Relaxed crystal structures

PtO2 (P63mc), relaxed in HSE06+D3:
{"group": "P6_3mc", "cell": {"a": 3.086, "c": 8.329}, "sites": [["Pt", "2b", "1/3", "2/3", 0], ["O", "2a", 0, 0, 0.1108], ["O", "2b", "1/3", "2/3", 0.3894]]}

BHS (P63mc), relaxed in HSE06+D3:
{"group": "P6_3mc", "cell": {"a": 3.025, "c": 9.17}, "sites": [["B", "2b", "1/3", "2/3", 0.096], ["S", "2a", 0, 0, 0.0093], ["H", "2b", "1/3", "2/3", 0.2256]]}

BHSe (P63mc), relaxed in HSE06+D3:
{"group": "P6_3mc", "cell": {"a": 3.225, "c": 9.184}, "sites": [["B", "2b", "1/3", "2/3", 0.0988], ["Se", "2a", 0, 0, 0.004], ["H", "2b", "1/3", "2/3", 0.2279]]}

BHSe (Pnnm), relaxed in HSE06+D3:
{"group": "Pnnm", "cell": {"a": 4.437, "b": 10.746, "c": 3.234}, "sites": [["B", "4g", 0.1152, 0.1765, 0], ["H", "4g", 0.2864, 0.0911, 0], ["Se", "4g", 0.336, 0.3433, 0]]}

BHS (Pnnm), relaxed in HSE06+D3:
{"group": "Pnnm", "cell": {"a": 4.29, "b": 10.429, "c": 3.032}, "sites": [["B", "4g", 0.1691, 0.1776, 0], ["H", "4g", 0.3347, 0.0858, 0], ["S", "4g", 0.4004, 0.3346, 0]]}

LiBeP (P63mc), relaxed in HSE06+D3:
{"group": "P6_3mc", "cell": {"a": 3.64, "c": 5.816}, "sites": [["Li", "2a", 0, 0, 0.22], ["Be", "2b", "1/3", "2/3", 0.4023], ["P", "2b", "1/3", "2/3", 0.0107]]}

LiBeN (P63/mmc), relaxed in HSE06+D3:
{"group": "P6_3/mmc", "cell": {"a": 2.827, "c": 6.168}, "sites": [["Li", "2a", 0, 0, 0], ["Be", "2c", "1/3", "2/3", 0.25], ["N", "2d", "1/3", "2/3", 0.75]]}

NaBeP (P63/mmc), relaxed in HSE06+D3:
{"group": "P6_3/mmc", "cell": {"a": 3.626, "c": 8.394}, "sites": [["Na", "2a", 0, 0, 0], ["Be", "2c", "1/3", "2/3", 0.25], ["P", "2d", "1/3", "2/3", 0.75]]}

LiAlC (P63mc), relaxed in HSE06+D3:
{"group": "P6_3mc", "cell": {"a": 3.379, "c": 5.623}, "sites": [["Li", "2a", 0, 0, 0.205], ["Al", "2b", "1/3", "2/3", 0.4562], ["C", "2b", "1/3", "2/3", 0.0772]]}

ScHO (P63mc), relaxed in r2SCAN+rVV10:
{"group": "P6_3mc", "cell": {"a": 3.346, "c": 6.075}, "sites": [["H", "2a", 0, 0, 0.125], ["O", "2b", "1/3", "2/3", 0.3788], ["Sc", "2b", "1/3", "2/3", 0.0386]]}

BSF (P63mc), relaxed in r2SCAN+rVV10:
{"group": "P6_3mc", "cell": {"a": 3.072, "c": 9.995}, "sites": [["B", "2b", "1/3", "2/3", 0.083], ["S", "2a", 0, 0, -0.0007], ["F", "2b", "1/3", "2/3", 0.2174]]}

BSF (P63mc), relaxed in HSE06+D3:
{"group": "P6_3mc", "cell": {"a": 3.056, "c": 10.029}, "sites": [["B", "2b", "1/3", "2/3", 0.084], ["S", "2a", 0, 0, 0.0013], ["F", "2b", "1/3", "2/3", 0.2174]]}

SiNF (P63mc), relaxed in r2SCAN+rVV10:
{"group": "P6_3mc", "cell": {"a": 2.894, "c": 9.349}, "sites": [["Si", "2b", "1/3", "2/3", 0.0486], ["N", "2a", 0, 0, 0.0016], ["F", "2b", "1/3", "2/3", 0.2197]]}

BSF (Pnnm), relaxed in HSE06+D3:
{"group": "Pnnm", "cell": {"a": 4.455, "b": 11.592, "c": 3.077}, "sites": [["B", "4g", 0.0781, 0.1821, 0], ["F", "4g", 0.249, 0.086, 0], ["S", "4g", 0.3103, 0.3236, 0]]}

BSCl (P63mc), relaxed in r2SCAN+rVV10:
{"group": "P6_3mc", "cell": {"a": 3.157, "c": 11.601}, "sites": [["B", "2b", "1/3", "2/3", 0.072], ["S", "2a", 0, 0, 0.0003], ["Cl", "2b", "1/3", "2/3", 0.2235]]}

BSeCl (P63mc), relaxed in r2SCAN+rVV10:
{"group": "P6_3mc", "cell": {"a": 3.318, "c": 11.875}, "sites": [["B", "2b", "1/3", "2/3", 0.08], ["Se", "2a", 0, 0, 0.0022], ["Cl", "2b", "1/3", "2/3", 0.2282]]}

BSCl (P63mc), relaxed in HSE06+D3:
{"group": "P6_3mc", "cell": {"a": 3.133, "c": 11.539}, "sites": [["B", "2b", "1/3", "2/3", 0.072], ["S", "2a", 0, 0, 0.001], ["Cl", "2b", "1/3", "2/3", 0.2239]]}
